Relaxed structures: P-3m1 HfSe2(0001) on P4mm PbTiO3(100)

4 cells of HfSe2(0001) on 3 of PbTiO3(100), with [11-20] along [010]; the film is strained by +3.7% and −4.7% in the plane and +0.9% along its normal. The learned potential PET-MAD placed the film on the substrate, for up to three pairs of terminations. DFT then relaxed up to 6 Å on each side of the interface, with the rest of the substrate held and the rest of the film rigid, and the same atoms of each slab alone.

The interface (16 Hf, 45 O, 15 Pb, 32 Se and 15 Ti atoms), relaxed in r2SCAN+rVV10:
123
Lattice="3.8953 0 0 0 12.3988 0 0 0 56" pbc="T T F"
O 1.945 2.581 6.903
Pb 0.01 3.959 6.915
O 1.945 6.714 6.903
Pb 0.01 8.092 6.915
O 1.945 10.847 6.903
Pb 0.01 12.225 6.915
O 1.941 0.439 8.764
Ti 1.952 2.214 8.751
O 3.893 2.578 8.783
O 1.941 4.572 8.764
Ti 1.952 6.347 8.751
O 3.893 6.712 8.783
O 1.941 8.704 8.764
Ti 1.952 10.479 8.751
O 3.893 10.844 8.783
O 1.944 2.558 10.755
Pb 0.008 4.118 10.779
O 1.944 6.691 10.755
Pb 0.008 8.251 10.779
O 1.944 10.824 10.755
Pb 0.008 12.384 10.779
O 1.948 0.443 12.689
Ti 1.948 2.231 12.689
O 0 2.542 12.689
O 1.948 4.576 12.689
Ti 1.948 6.364 12.689
O 0 6.676 12.689
O 1.948 8.709 12.689
Ti 1.948 10.496 12.689
O 0 10.808 12.689
Pb 0 0.016 14.637
O 1.948 2.542 14.637
Pb 0 4.149 14.637
O 1.948 6.676 14.637
Pb 0 8.282 14.637
O 1.948 10.808 14.637
O 1.948 0.443 16.584
Ti 1.948 2.231 16.584
O 0 2.542 16.584
O 1.948 4.576 16.584
Ti 1.948 6.364 16.584
O 0 6.676 16.584
O 1.948 8.709 16.584
Ti 1.948 10.496 16.584
O 0 10.808 16.584
Pb 0 0.016 18.532
O 1.948 2.542 18.532
Pb 0 4.149 18.532
O 1.948 6.676 18.532
Pb 0 8.282 18.532
O 1.948 10.808 18.532
Ti 1.947 2.196 20.417
O 1.948 0.44 20.458
O 0.001 2.549 20.454
O 1.948 4.627 20.483
Ti 1.949 6.41 20.459
O 3.894 6.679 20.497
O 1.946 8.704 20.481
Ti 1.946 10.474 20.459
O 3.894 10.792 20.467
O 1.952 2.545 22.358
Pb 0.001 4.228 22.397
O 1.943 6.637 22.492
O 1.945 10.773 22.451
Pb 3.892 0.097 22.593
Pb 3.895 8.344 22.706
Ti 1.944 2.302 24.161
O 1.95 0.519 24.265
O 0.008 2.522 24.268
O 1.951 4.518 24.304
Ti 1.951 6.274 24.296
Ti 1.945 10.559 24.275
O 1.941 8.791 24.385
O 3.89 10.834 24.43
O 3.888 6.61 24.481
Se 3.802 2.456 27.294
Se 1.86 5.581 27.284
Se 3.81 8.65 27.295
Se 1.859 11.732 27.281
Hf 1.857 1.462 28.839
Hf 3.805 4.579 28.842
Hf 1.861 7.692 28.868
Hf 3.807 10.748 28.857
Se 3.805 0.476 30.408
Se 1.857 3.587 30.392
Se 3.808 6.673 30.426
Se 1.86 9.787 30.44
Se 3.804 2.626 33.495
Se 1.856 5.726 33.495
Se 3.804 8.825 33.495
Se 1.856 11.925 33.495
Hf 1.858 1.637 35.061
Hf 3.805 4.736 35.061
Hf 1.858 7.836 35.061
Hf 3.805 10.936 35.061
Se 3.804 0.644 36.626
Se 1.857 3.744 36.626
Se 3.804 6.843 36.626
Se 1.857 9.943 36.626
Se 3.804 2.626 39.74
Se 1.856 5.726 39.74
Se 3.804 8.825 39.74
Se 1.856 11.925 39.74
Hf 1.858 1.637 41.306
Hf 3.805 4.736 41.306
Hf 1.858 7.836 41.306
Hf 3.805 10.936 41.306
Se 3.804 0.644 42.871
Se 1.857 3.744 42.871
Se 3.804 6.843 42.871
Se 1.857 9.943 42.871
Se 3.797 2.797 46.005
Se 1.849 5.897 46.005
Se 3.797 8.996 46.005
Se 1.849 12.096 46.005
Hf 1.849 1.808 47.563
Hf 3.797 4.908 47.563
Hf 1.849 8.008 47.563
Hf 3.797 11.107 47.563
Se 3.797 0.829 49.124
Se 1.849 3.929 49.124
Se 3.797 7.028 49.124
Se 1.849 10.128 49.124

The strained slab of P-3m1 HfSe2(0001) alone (16 Hf and 32 Se atoms), relaxed in r2SCAN+rVV10:
48
Lattice="3.8953 0 0 0 12.3988 0 0 0 35.84" pbc="T T F"
Se 3.787 2.466 6.986
Se 1.839 5.566 6.986
Se 3.787 8.665 6.985
Se 1.839 11.766 6.986
Hf 1.839 1.48 8.551
Hf 3.787 4.58 8.551
Hf 1.839 7.679 8.55
Hf 3.787 10.779 8.55
Se 3.787 0.492 10.115
Se 1.839 3.591 10.115
Se 3.787 6.691 10.115
Se 1.839 9.79 10.115
Se 3.789 2.617 13.219
Se 1.842 5.716 13.219
Se 3.789 8.816 13.219
Se 1.842 11.916 13.219
Hf 1.843 1.627 14.785
Hf 3.791 4.727 14.785
Hf 1.843 7.827 14.785
Hf 3.791 10.926 14.785
Se 3.79 0.635 16.35
Se 1.842 3.734 16.35
Se 3.79 6.834 16.35
Se 1.842 9.934 16.35
Se 3.789 2.617 19.464
Se 1.842 5.716 19.464
Se 3.789 8.816 19.464
Se 1.842 11.916 19.464
Hf 1.843 1.627 21.03
Hf 3.791 4.727 21.03
Hf 1.843 7.827 21.03
Hf 3.791 10.926 21.03
Se 3.79 0.635 22.595
Se 1.842 3.734 22.595
Se 3.79 6.834 22.595
Se 1.842 9.934 22.595
Se 3.782 2.788 25.729
Se 1.834 5.887 25.729
Se 3.782 8.987 25.729
Se 1.834 12.087 25.729
Hf 1.834 1.799 27.287
Hf 3.782 4.899 27.287
Hf 1.834 7.998 27.287
Hf 3.782 11.098 27.287
Se 3.782 0.82 28.848
Se 1.835 3.92 28.848
Se 3.782 7.019 28.848
Se 1.835 10.119 28.848

The interface (16 Hf, 45 O, 15 Pb, 32 Se and 15 Ti atoms), relaxed in r2SCAN+rVV10:
123
Lattice="3.8953 0 0 0 12.3988 0 0 0 56" pbc="T T F"
O 0.003 2.51 6.71
O 0.003 6.643 6.71
O 0.003 10.776 6.71
O 1.948 0.468 6.821
O 1.948 4.601 6.821
O 1.948 8.734 6.821
Ti 1.946 2.236 6.899
Ti 1.946 6.369 6.899
Ti 1.946 10.502 6.899
Pb 0 0.076 8.564
Pb 0 4.209 8.564
Pb 0 8.342 8.564
O 1.948 2.512 8.709
O 1.948 6.645 8.709
O 1.948 10.778 8.709
O 1.946 0.462 10.674
Ti 1.941 2.227 10.694
O 0.001 2.549 10.671
O 1.946 4.594 10.674
Ti 1.941 6.36 10.694
O 0.001 6.682 10.671
O 1.946 8.727 10.674
Ti 1.941 10.492 10.694
O 0.001 10.815 10.671
Pb 0 0.016 12.608
O 1.948 2.542 12.608
Pb 0 4.149 12.608
O 1.948 6.676 12.608
Pb 0 8.282 12.608
O 1.948 10.808 12.608
O 1.948 0.443 14.555
Ti 1.948 2.231 14.555
O 0 2.542 14.555
O 1.948 4.576 14.555
Ti 1.948 6.364 14.555
O 0 6.676 14.555
O 1.948 8.709 14.555
Ti 1.948 10.496 14.555
O 0 10.808 14.555
Pb 0 0.016 16.503
O 1.948 2.542 16.503
Pb 0 4.149 16.503
O 1.948 6.676 16.503
Pb 0 8.282 16.503
O 1.948 10.808 16.503
O 1.948 0.443 18.451
Ti 1.948 2.231 18.451
O 0 2.542 18.451
O 1.948 4.576 18.451
Ti 1.948 6.364 18.451
O 0 6.676 18.451
O 1.948 8.709 18.451
Ti 1.948 10.496 18.451
O 0 10.808 18.451
O 1.948 2.539 20.38
Pb 0.001 4.112 20.358
O 1.948 6.701 20.379
Pb 0 8.269 20.358
O 1.949 10.81 20.393
Pb 0 12.383 20.373
O 0.001 2.55 22.329
O 1.948 4.564 22.336
O 0 6.703 22.344
O 1.95 0.418 22.397
Ti 1.949 2.201 22.385
Ti 1.948 6.347 22.364
O 1.949 8.693 22.398
Ti 1.948 10.477 22.405
O 0.002 10.829 22.371
O 1.948 2.599 24.223
Pb 0.001 4.004 24.166
O 1.947 6.672 24.223
Pb 3.894 8.074 24.229
Pb 3.894 12.223 24.249
O 1.95 10.83 24.259
Se 2.011 1.051 27.45
Se 0.064 10.332 27.425
Se 0.065 4.122 27.515
Se 2.011 7.212 27.464
Hf 0.064 0.04 29.007
Hf 2.012 9.345 28.997
Hf 2.013 3.132 29.067
Hf 0.064 6.252 29.051
Se 0.064 2.13 30.612
Se 2.012 5.261 30.613
Se 0.064 8.381 30.58
Se 2.011 11.45 30.571
Se 2.014 1.192 33.681
Se 0.067 4.292 33.681
Se 2.014 7.392 33.681
Se 0.067 10.492 33.681
Hf 0.068 0.203 35.247
Hf 2.016 3.303 35.247
Hf 0.068 6.402 35.247
Hf 2.016 9.502 35.247
Se 0.067 2.31 36.812
Se 2.015 5.41 36.812
Se 0.067 8.509 36.812
Se 2.015 11.609 36.812
Se 2.014 1.192 39.926
Se 0.067 4.292 39.926
Se 2.014 7.392 39.926
Se 0.067 10.492 39.926
Hf 0.068 0.203 41.492
Hf 2.016 3.303 41.492
Hf 0.068 6.402 41.492
Hf 2.016 9.502 41.492
Se 0.067 2.31 43.058
Se 2.015 5.41 43.058
Se 0.067 8.509 43.058
Se 2.015 11.609 43.058
Se 2.007 1.363 46.191
Se 0.059 4.463 46.191
Se 2.007 7.563 46.191
Se 0.059 10.662 46.191
Hf 0.059 0.375 47.749
Hf 2.007 3.474 47.749
Hf 0.059 6.574 47.749
Hf 2.007 9.674 47.749
Se 0.059 2.495 49.31
Se 2.007 5.595 49.31
Se 0.059 8.694 49.31
Se 2.007 11.794 49.31
